Relaxed structures from a DFT study of a Si dangling bond (backed by two C and one N) near the interface of nitrided SiO2 on 4H-SiC(11-20)

They can include metastable forms and reference structures, such as a clean host or a free molecule. Learned potentials proposed many of the starting structures, and made any amorphous part.

A reaction's end (C68FH4N12O60Si107, net moment 1 μB), relaxed in r2SCAN:
252
Lattice="10.6618 0 0 0 10.0772 0 0.2082 1.0451 27.3764" pbc="T T T"
C 2.743 2.097 0.497
Si 2.63 0.155 0.577
Si 8 0.411 0.732
Si 9.912 5.416 0.688
Si 6.189 7.832 0.709
C 6.289 9.703 0.699
Si 6.254 2.863 0.783
N 0.848 4.715 0.811
Si 4.589 5.301 0.778
Si 0.921 7.838 0.777
N 0.995 9.604 0.835
N 7.84 2.161 0.9
Si 1.14 2.998 0.941
N 6.21 4.618 0.888
N 4.616 7.055 0.891
N 9.983 7.16 0.896
C 10.666 2.119 2.116
C 8.924 4.679 2.127
C 7.191 7.183 2.15
C 3.608 9.665 2.118
Si 0.065 0.237 2.157
Si 5.359 0.284 2.196
C 5.322 2.165 2.237
Si 3.526 2.782 2.195
Si 8.895 2.788 2.167
C 3.597 4.676 2.217
Si 1.818 5.259 2.207
Si 7.154 5.295 2.199
C 1.866 7.158 2.219
Si 3.635 7.761 2.203
Si 8.962 7.815 2.185
C 8.949 9.71 2.155
Si 2.714 0.225 3.707
Si 8.06 0.262 3.732
C 2.696 2.113 3.734
C 8.055 2.164 3.744
Si 0.935 2.777 3.69
Si 9.814 5.296 3.731
C 9.82 7.197 3.747
Si 0.951 7.802 3.749
Si 6.288 7.813 3.731
C 0.93 9.696 3.73
C 6.276 9.705 3.723
Si 6.257 2.777 3.755
C 0.921 4.665 3.752
C 6.28 4.671 3.759
Si 4.495 5.29 3.76
C 4.51 7.189 3.763
Si 5.386 0.249 5.269
Si 0.055 0.256 5.274
C 0.05 2.148 5.262
C 5.377 2.144 5.286
Si 3.596 2.757 5.271
Si 8.938 2.772 5.281
C 3.598 4.65 5.285
C 8.932 4.661 5.274
Si 1.819 5.285 5.282
Si 7.159 5.292 5.289
C 1.835 7.181 5.286
C 7.168 7.188 5.273
Si 3.614 7.806 5.289
Si 8.943 7.812 5.283
C 3.608 9.691 5.263
C 8.939 9.701 5.274
C 2.712 2.142 6.819
C 8.046 2.147 6.824
Si 0.935 2.765 6.807
Si 6.268 2.77 6.819
C 0.937 4.654 6.823
C 6.269 4.659 6.825
Si 4.491 5.284 6.822
Si 9.826 5.289 6.814
C 4.499 7.18 6.827
C 9.83 7.184 6.819
Si 0.945 7.807 6.817
Si 6.274 7.808 6.811
C 0.941 9.695 6.821
C 6.272 9.696 6.81
Si 2.717 10.325 6.81
Si 8.05 10.33 6.815
C 7.166 7.183 8.346
Si 5.383 10.328 8.346
C 5.377 2.145 8.354
C 10.711 2.141 8.355
Si 3.6 2.766 8.361
Si 8.934 2.765 8.363
C 3.602 4.655 8.361
C 8.935 4.655 8.357
Si 1.826 5.284 8.356
Si 7.16 5.289 8.357
C 1.834 7.18 8.352
Si 3.61 7.806 8.362
Si 8.943 7.805 8.353
C 3.606 9.696 8.356
C 8.94 9.694 8.356
Si 10.716 10.325 8.365
C 2.71 2.141 9.912
C 8.041 2.142 9.908
Si 0.93 2.76 9.899
Si 6.263 2.769 9.888
C 0.935 4.649 9.896
C 6.27 4.658 9.897
Si 4.495 5.287 9.894
Si 9.821 5.281 9.897
C 4.507 7.184 9.903
C 9.836 7.177 9.887
Si 0.953 7.801 9.887
Si 6.283 7.807 9.882
C 0.944 9.69 9.919
C 6.275 9.695 9.879
Si 2.72 10.322 9.905
Si 8.053 10.325 9.895
C 10.703 2.134 11.44
C 5.38 2.153 11.423
C 8.922 4.646 11.446
C 3.617 4.662 11.434
Si 1.83 5.272 11.425
Si 7.149 5.291 11.434
C 1.847 7.179 11.413
C 7.175 7.188 11.415
Si 3.628 7.804 11.447
Si 8.962 7.804 11.422
C 8.938 9.696 11.44
Si 5.397 10.328 11.411
Si 3.591 2.77 11.453
Si 8.918 2.751 11.459
C 3.609 9.701 11.454
Si 10.716 10.314 11.47
C 2.665 2.148 13.038
C 8.019 2.13 13.041
Si 0.889 2.724 13.008
Si 6.249 2.774 12.979
C 0.929 4.629 12.976
C 6.265 4.664 13.015
Si 4.48 5.294 12.995
Si 9.842 5.287 12.956
C 4.551 7.177 13.019
C 9.886 7.174 12.956
Si 0.993 7.792 12.968
Si 6.317 7.802 12.974
C 6.292 9.697 12.953
Si 2.704 10.34 13.001
Si 8.069 10.303 13.007
C 0.949 9.68 13.073
N 2.01 7.109 14.237
N 10.575 2.005 14.327
N 5.224 2.144 14.26
N 3.492 4.629 14.313
N 7.321 7.141 14.276
N 9.007 9.582 14.348
Si 1.881 5.373 14.406
Si 8.935 7.82 14.434
Si 5.345 10.457 14.371
Si 8.991 2.767 14.537
Si 3.642 2.876 14.465
C 8.997 4.671 14.55
Si 7.239 5.382 14.462
Si 3.584 7.825 14.481
C 3.647 9.69 14.481
Si 10.598 10.328 14.557
H 3.136 10.049 15.386
O 6.335 10.105 15.591
O 0.921 5.157 15.73
O 9.642 7.115 15.748
H 8.411 2.272 15.806
O 6.456 4.929 15.806
Si 9.982 5.505 15.915
O 4.158 7.326 15.922
O 3.142 2.522 15.996
O 0.445 9.875 16.072
O 4.148 4.684 17.134
Si 5.733 5.049 17.225
Si 6.38 10.006 17.171
Si 3.33 3.32 17.41
O 9.56 5.072 17.421
Si 4.628 7.591 17.441
O 5.119 9.118 17.645
O 7.751 9.31 17.603
Si 0.528 9.942 17.703
O 6.412 1.403 17.783
O 5.839 6.565 17.765
O 0.401 1.417 18.105
O 1.892 3.569 18.081
O 6.403 3.996 18.247
O 1.936 9.386 18.275
O 4.215 2.501 18.508
O 3.437 7.316 18.501
O 10.07 9.131 18.566
Si 5.824 2.562 18.712
Si 0.936 2.637 18.994
Si 9.877 4.992 18.999
Si 8.52 9.267 19.014
O 10.298 3.491 19.43
O 0.461 5.968 19.386
Si 2.73 8.483 19.363
O 7.917 8.006 19.82
O 8.617 5.465 19.911
O 8.256 10.575 19.947
O 3.897 9.336 20.083
O 6.3 2.327 20.224
O 1.802 2.132 20.262
O 1.79 7.864 20.536
Si 0.681 6.732 20.798
Si 8.44 6.832 20.781
Si 7.193 1.194 20.959
O 9.911 7.329 21.284
Si 4.539 9.79 21.488
O 6.127 10.142 21.453
Si 2.334 1.828 21.736
O 3.746 1.068 21.867
O 1.073 5.68 21.994
O 7.453 6.603 22.029
O 8.042 1.946 22.123
O 1.176 0.953 22.467
O 4.277 8.595 22.544
O 2.587 3.197 22.594
O 9.66 4.107 22.631
O 6.98 4.201 22.939
Si 8.302 3.261 23.036
Si 10.81 5.115 23.197
Si 6.815 5.782 23.284
O 5.281 6.299 23.53
Si 4.918 7.873 23.838
O 10.187 6.308 24.048
O 6.365 8.533 24.055
Si 1.046 10.797 24.063
Si 2.358 3.337 24.18
O 1.107 4.401 24.347
O 1.895 9.516 24.506
O 10.162 10.748 24.454
O 8.597 2.795 24.566
O 7.662 5.975 24.658
O 1.763 1.98 24.802
O 8.866 8.259 24.995
O 7.567 10.532 24.968
O 3.615 3.796 25.051
Si 9.052 6.663 25.13
O 3.986 8.172 25.135
Si 8.897 1.336 25.196
Si 7.417 8.948 25.181
H 0.594 4.111 25.707
Si 2.832 9.126 25.773
F 0.335 3.719 26.596
Si 4.062 3.999 26.605
O 9.462 6.147 26.599
O 6.919 8.424 26.616
O 3.383 10.446 26.599
O 9.149 1.308 26.779
O 5.612 3.488 26.804
O 4.109 5.625 26.843
O 1.855 8.342 26.792
H 5.96 11.096 27.184

A reaction's end (C68FH4N12O60Si107, net moment 1 μB), relaxed in r2SCAN:
252
Lattice="10.6618 0 0 0 10.0772 0 0.2082 1.0451 27.3764" pbc="T T T"
Si 2.626 0.166 0.599
C 2.698 2.132 0.564
Si 8.016 0.374 0.734
Si 0.956 2.881 0.687
Si 6.282 2.856 0.738
Si 9.946 5.384 0.678
Si 6.197 7.809 0.709
C 6.3 9.679 0.705
Si 4.578 5.285 0.78
Si 0.934 7.838 0.776
N 7.852 2.114 0.947
N 0.872 4.63 0.86
N 6.199 4.61 0.904
N 4.62 7.036 0.906
N 10.011 7.131 0.908
N 1 9.599 0.856
C 0.042 2.123 2.144
C 8.93 4.66 2.12
C 3.615 9.66 2.127
Si 0.074 0.231 2.177
Si 5.374 0.267 2.196
C 5.353 2.151 2.228
Si 3.587 2.744 2.204
Si 8.912 2.77 2.19
C 3.578 4.64 2.223
Si 1.818 5.272 2.21
Si 7.159 5.281 2.2
C 1.873 7.151 2.224
C 7.203 7.167 2.154
Si 3.645 7.753 2.208
Si 8.979 7.791 2.188
C 8.964 9.69 2.166
Si 2.719 0.216 3.713
Si 8.067 0.244 3.739
C 2.696 2.116 3.729
Si 0.921 2.75 3.734
Si 9.819 5.278 3.728
Si 6.296 7.797 3.733
C 0.938 9.683 3.745
C 6.283 9.69 3.728
C 8.062 2.147 3.759
Si 6.267 2.764 3.756
C 0.932 4.642 3.753
C 6.283 4.658 3.761
Si 4.493 5.273 3.764
C 4.515 7.174 3.767
C 9.829 7.178 3.755
Si 0.956 7.79 3.759
Si 0.059 0.236 5.287
Si 5.393 0.238 5.273
C 0.049 2.13 5.282
C 5.381 2.133 5.287
Si 3.6 2.749 5.278
Si 8.936 2.759 5.295
C 3.603 4.639 5.292
C 8.937 4.648 5.276
Si 1.825 5.271 5.29
Si 7.162 5.281 5.292
C 1.84 7.168 5.292
C 7.173 7.175 5.277
Si 3.619 7.795 5.293
Si 8.948 7.797 5.29
C 3.613 9.684 5.267
C 8.944 9.685 5.281
C 2.716 2.131 6.823
C 8.047 2.135 6.833
Si 0.94 2.755 6.822
Si 6.269 2.759 6.824
C 0.94 4.643 6.827
C 6.273 4.648 6.828
Si 4.495 5.275 6.828
Si 9.829 5.278 6.82
C 4.503 7.171 6.831
C 9.835 7.172 6.825
Si 0.949 7.794 6.825
Si 6.279 7.797 6.815
C 0.946 9.683 6.83
C 6.276 9.686 6.814
Si 2.722 10.314 6.817
Si 8.054 10.317 6.822
C 7.17 7.173 8.349
C 5.38 2.135 8.357
C 10.713 2.131 8.362
Si 3.604 2.757 8.367
Si 8.936 2.756 8.371
C 3.606 4.646 8.364
C 8.938 4.645 8.36
Si 1.829 5.276 8.363
Si 7.163 5.28 8.362
C 1.839 7.17 8.357
Si 3.614 7.797 8.367
Si 8.946 7.795 8.359
C 3.609 9.687 8.361
C 8.944 9.684 8.361
Si 5.387 10.318 8.351
Si 10.72 10.314 8.374
C 2.712 2.133 9.915
C 8.043 2.134 9.913
Si 0.932 2.751 9.906
Si 6.266 2.761 9.893
C 0.938 4.641 9.899
C 6.273 4.65 9.899
Si 4.498 5.279 9.899
Si 9.823 5.273 9.901
C 4.51 7.176 9.905
C 9.839 7.168 9.891
Si 0.956 7.792 9.894
Si 6.287 7.799 9.886
C 0.947 9.682 9.924
C 6.279 9.687 9.881
Si 2.723 10.314 9.911
Si 8.056 10.316 9.902
C 5.382 2.146 11.424
C 10.705 2.127 11.444
C 8.924 4.639 11.447
C 3.619 4.655 11.436
Si 1.833 5.265 11.431
Si 7.151 5.284 11.438
C 1.85 7.173 11.417
C 7.179 7.181 11.416
Si 3.631 7.797 11.45
Si 8.966 7.797 11.427
C 8.941 9.689 11.443
Si 5.399 10.321 11.414
Si 8.92 2.744 11.464
Si 3.593 2.763 11.458
C 3.612 9.694 11.457
Si 10.718 10.306 11.477
C 2.667 2.143 13.04
C 8.02 2.124 13.043
Si 0.891 2.72 13.013
Si 6.251 2.769 12.981
C 0.931 4.624 12.977
C 6.266 4.659 13.017
Si 4.481 5.288 12.998
Si 9.844 5.281 12.958
C 4.554 7.17 13.015
C 9.889 7.169 12.959
Si 0.996 7.787 12.974
Si 6.32 7.796 12.976
C 6.294 9.691 12.953
Si 2.706 10.335 13.007
Si 8.071 10.296 13.012
C 0.952 9.675 13.079
N 2.015 7.104 14.241
N 10.575 2.003 14.327
N 5.224 2.141 14.258
N 3.492 4.624 14.313
N 7.323 7.137 14.276
N 9.011 9.577 14.35
Si 1.882 5.369 14.412
Si 8.937 7.815 14.438
Si 5.348 10.454 14.372
Si 8.991 2.763 14.539
Si 3.643 2.872 14.471
C 8.997 4.666 14.544
Si 7.241 5.377 14.465
Si 3.591 7.82 14.48
C 3.651 9.685 14.484
Si 10.6 10.327 14.565
H 3.141 10.04 15.39
O 6.352 10.114 15.581
O 0.917 5.151 15.729
O 9.644 7.107 15.749
H 8.411 2.27 15.808
O 6.46 4.926 15.808
Si 9.977 5.496 15.915
O 4.189 7.316 15.904
O 3.143 2.519 15.999
O 0.445 9.892 16.08
O 4.153 4.679 17.128
Si 5.737 5.045 17.23
Si 6.4 10.014 17.163
Si 3.333 3.318 17.416
O 9.531 5.042 17.403
Si 4.64 7.592 17.429
O 5.144 9.114 17.624
O 7.785 9.342 17.582
Si 0.534 9.974 17.714
O 6.411 1.41 17.775
O 5.84 6.56 17.77
O 0.382 1.448 18.114
O 1.897 3.578 18.082
O 6.405 3.995 18.253
O 1.963 9.447 18.264
O 4.217 2.499 18.51
O 3.42 7.335 18.456
O 10.087 9.144 18.572
Si 5.826 2.56 18.717
Si 0.94 2.659 19.01
Si 9.867 5.019 18.983
Si 8.531 9.282 19.008
O 0.423 6.051 19.297
Si 2.746 8.511 19.335
O 10.321 3.538 19.448
O 7.884 8.021 19.781
O 8.61 5.487 19.9
O 8.269 10.587 19.944
O 3.951 9.304 20.06
O 6.302 2.322 20.226
O 1.809 2.139 20.265
O 1.778 7.914 20.49
Si 0.652 6.791 20.724
Si 8.424 6.863 20.757
Si 7.209 1.201 20.965
O 9.891 7.403 21.22
Si 4.565 9.773 21.474
O 6.151 10.139 21.457
Si 2.352 1.823 21.739
O 3.751 1.036 21.832
O 1.031 5.709 21.873
O 7.449 6.628 22.014
O 8.056 1.965 22.119
O 1.182 0.952 22.459
O 4.301 8.582 22.536
O 2.649 3.162 22.605
O 9.675 4.127 22.637
O 7.001 4.222 22.944
Si 8.326 3.281 23.036
Si 0.183 5.16 23.146
Si 6.84 5.802 23.282
O 5.305 6.307 23.558
Si 4.939 7.884 23.842
O 10.198 6.382 23.957
O 6.391 8.537 24.055
Si 1.027 10.834 24.058
Si 2.316 3.389 24.174
O 1.21 4.544 24.215
O 10.139 10.729 24.432
O 1.899 9.57 24.524
O 8.589 2.791 24.565
O 7.708 6.011 24.644
O 1.676 2.043 24.793
O 8.894 8.282 25.032
O 7.557 10.534 25
O 3.591 3.755 25.081
Si 9.116 6.685 25.096
O 4.008 8.221 25.137
Si 8.898 1.337 25.192
Si 7.433 8.946 25.191
Si 2.845 9.167 25.769
H 7.658 4.429 26.49
Si 4.016 3.991 26.616
O 9.548 6.158 26.566
O 6.915 8.402 26.618
O 3.384 10.489 26.614
F 0.336 3.587 26.748
O 9.157 1.291 26.781
O 5.547 3.432 26.84
O 4.106 5.617 26.847
O 1.888 8.361 26.8
H 5.977 11.073 27.187

A reaction's end (C68FH4N12O60Si107, net moment 1 μB), relaxed in HSE06:
252
Lattice="10.6618 0 0 0 10.0772 0 0.2082 1.0451 27.3764" pbc="T T T"
Si 2.64 0.167 0.622
C 2.753 2.132 0.588
Si 8.008 0.405 0.747
Si 1.011 2.908 0.734
Si 9.946 5.402 0.709
Si 6.21 7.812 0.742
C 6.301 9.687 0.731
Si 6.278 2.859 0.82
Si 4.601 5.289 0.809
Si 0.942 7.85 0.8
N 6.219 4.608 0.935
N 0.881 4.661 0.887
N 4.637 7.037 0.94
N 10.021 7.145 0.94
N 1.01 9.613 0.88
N 7.855 2.153 0.953
C 3.623 9.664 2.15
Si 0.08 0.24 2.196
Si 5.38 0.265 2.224
C 0.045 2.132 2.163
Si 3.599 2.752 2.234
Si 8.913 2.784 2.204
C 3.588 4.648 2.246
C 8.941 4.674 2.151
Si 1.831 5.291 2.237
Si 7.171 5.29 2.229
C 1.886 7.166 2.247
C 7.215 7.176 2.185
Si 3.658 7.758 2.232
Si 8.988 7.806 2.211
C 8.967 9.708 2.175
C 5.356 2.148 2.276
Si 2.724 0.223 3.728
C 2.698 2.123 3.746
Si 9.827 5.291 3.748
C 6.292 9.696 3.749
Si 8.074 0.255 3.752
C 8.071 2.157 3.775
Si 0.927 2.762 3.753
Si 6.279 2.772 3.788
C 0.941 4.653 3.77
C 6.291 4.665 3.784
Si 4.503 5.281 3.785
C 4.527 7.181 3.788
C 9.839 7.191 3.774
Si 0.964 7.802 3.776
Si 6.307 7.804 3.755
C 0.943 9.694 3.761
Si 0.063 0.246 5.3
Si 5.398 0.245 5.287
C 0.053 2.139 5.294
C 5.384 2.139 5.306
Si 3.605 2.756 5.292
Si 8.943 2.769 5.309
C 3.609 4.646 5.306
C 8.944 4.658 5.291
Si 1.833 5.281 5.304
Si 7.171 5.29 5.31
C 1.849 7.177 5.305
C 7.183 7.183 5.294
Si 3.627 7.803 5.307
Si 8.956 7.807 5.304
C 3.619 9.692 5.278
C 8.95 9.695 5.292
C 2.718 2.138 6.831
C 8.05 2.143 6.841
Si 0.944 2.763 6.832
Si 6.273 2.767 6.837
C 0.945 4.651 6.836
C 6.278 4.655 6.839
Si 4.502 5.283 6.838
Si 9.835 5.287 6.83
C 4.511 7.179 6.84
C 9.843 7.18 6.834
Si 0.956 7.803 6.834
Si 6.286 7.805 6.826
C 0.951 9.692 6.838
C 6.281 9.693 6.823
Si 2.725 10.322 6.824
Si 8.057 10.326 6.829
C 5.381 2.142 8.362
C 10.714 2.138 8.365
Si 3.606 2.764 8.371
Si 8.939 2.764 8.376
C 3.609 4.653 8.368
C 8.942 4.652 8.365
Si 1.834 5.284 8.368
Si 7.169 5.288 8.368
C 1.845 7.178 8.361
C 7.177 7.18 8.354
Si 3.619 7.804 8.371
Si 8.952 7.803 8.364
C 3.613 9.694 8.363
C 8.948 9.692 8.364
Si 5.389 10.326 8.355
Si 10.722 10.322 8.378
C 2.711 2.139 9.912
C 8.043 2.14 9.911
Si 0.933 2.758 9.905
Si 6.267 2.768 9.892
C 0.94 4.647 9.898
C 6.275 4.657 9.899
Si 4.502 5.286 9.898
Si 9.827 5.28 9.903
C 4.516 7.183 9.904
C 9.845 7.175 9.891
Si 0.959 7.799 9.893
Si 6.291 7.806 9.885
C 0.95 9.689 9.924
C 6.282 9.693 9.879
Si 2.725 10.321 9.908
Si 8.058 10.324 9.901
C 10.702 2.132 11.435
C 5.381 2.152 11.417
C 8.924 4.645 11.443
C 3.62 4.661 11.429
Si 1.835 5.272 11.427
Si 7.153 5.291 11.435
C 1.855 7.179 11.409
C 7.183 7.186 11.41
Si 3.635 7.803 11.445
Si 8.969 7.804 11.422
C 3.614 9.7 11.449
C 8.943 9.696 11.438
Si 5.4 10.328 11.407
Si 3.592 2.769 11.451
Si 8.919 2.75 11.46
Si 10.719 10.313 11.474
C 9.894 7.175 12.947
C 6.296 9.697 12.939
C 2.662 2.148 13.024
C 8.017 2.131 13.033
Si 0.888 2.724 13
Si 6.248 2.775 12.971
C 0.929 4.628 12.967
C 6.265 4.665 13.008
Si 4.48 5.294 12.987
Si 9.844 5.288 12.951
C 4.558 7.176 13.003
Si 0.999 7.793 12.962
Si 6.323 7.801 12.963
Si 2.705 10.341 12.992
Si 8.073 10.303 13.004
C 0.951 9.682 13.07
N 5.216 2.145 14.239
N 2.018 7.108 14.221
N 10.571 2.008 14.308
N 3.486 4.629 14.293
N 7.329 7.142 14.256
N 9.015 9.582 14.336
Si 3.637 2.879 14.449
Si 1.879 5.377 14.396
Si 8.939 7.82 14.421
Si 5.341 10.461 14.35
Si 8.992 2.771 14.524
C 8.998 4.674 14.534
Si 7.243 5.386 14.452
Si 3.59 7.825 14.462
C 3.647 9.691 14.464
Si 10.6 10.336 14.557
H 3.141 10.047 15.369
O 6.335 10.111 15.559
O 0.912 5.167 15.711
O 9.642 7.116 15.73
H 8.417 2.278 15.793
O 6.46 4.943 15.793
Si 9.975 5.509 15.904
O 4.179 7.321 15.884
O 3.125 2.53 15.969
O 0.448 9.919 16.075
O 4.146 4.677 17.097
Si 6.378 10.006 17.138
Si 5.725 5.046 17.209
Si 3.318 3.323 17.386
O 9.525 5.07 17.395
Si 4.621 7.588 17.411
O 5.122 9.11 17.6
O 7.754 9.322 17.555
O 6.395 1.405 17.737
Si 0.532 9.98 17.71
O 5.817 6.556 17.756
O 0.404 1.446 18.134
O 1.893 3.582 18.067
O 6.388 3.987 18.221
O 1.941 9.425 18.277
O 3.398 7.321 18.427
O 4.202 2.491 18.463
O 10.062 9.156 18.534
Si 5.805 2.553 18.675
Si 0.942 2.676 19.012
Si 9.857 5.035 18.975
Si 8.511 9.277 18.972
O 0.41 6.064 19.289
Si 2.735 8.48 19.332
O 10.313 3.551 19.42
O 7.884 8.018 19.756
O 8.615 5.499 19.915
O 8.236 10.585 19.89
O 3.957 9.251 20.047
O 6.255 2.304 20.183
O 1.803 2.194 20.285
O 1.786 7.879 20.498
Si 0.633 6.782 20.726
Si 8.425 6.886 20.757
Si 7.186 1.201 20.913
O 9.89 7.433 21.211
O 6.144 10.138 21.433
Si 4.566 9.751 21.45
Si 2.367 1.838 21.741
O 3.729 0.999 21.785
O 0.959 5.673 21.856
O 8.054 1.993 22.017
O 7.458 6.689 22.026
O 1.183 1.017 22.488
O 4.314 8.581 22.532
O 2.756 3.148 22.611
O 9.701 4.037 22.754
O 6.999 4.274 22.816
Si 8.265 3.27 22.996
Si 0.196 5.12 23.18
Si 6.836 5.822 23.261
O 5.293 6.307 23.545
Si 4.915 7.877 23.847
O 10.201 6.322 24.009
O 6.365 8.496 24.115
Si 0.996 10.927 24.084
Si 2.41 3.42 24.163
O 1.37 4.628 24.165
O 10.099 10.872 24.426
O 8.239 2.707 24.5
O 7.694 5.957 24.642
O 1.826 9.643 24.578
O 1.69 2.122 24.805
O 8.882 8.224 25.036
O 3.673 3.74 25.104
Si 9.096 6.626 25.121
O 3.944 8.24 25.108
O 7.54 10.463 25.06
Si 8.805 1.373 25.191
Si 7.431 8.887 25.232
F 10.095 3.646 25.699
Si 2.809 9.195 25.773
H 10.782 3.66 26.357
Si 4.079 3.998 26.638
O 9.518 6.167 26.617
O 3.38 10.495 26.632
O 6.937 8.364 26.673
O 9.112 1.331 26.777
O 1.883 8.379 26.82
O 5.618 3.475 26.87
O 4.131 5.621 26.877
H 5.975 11.073 27.213
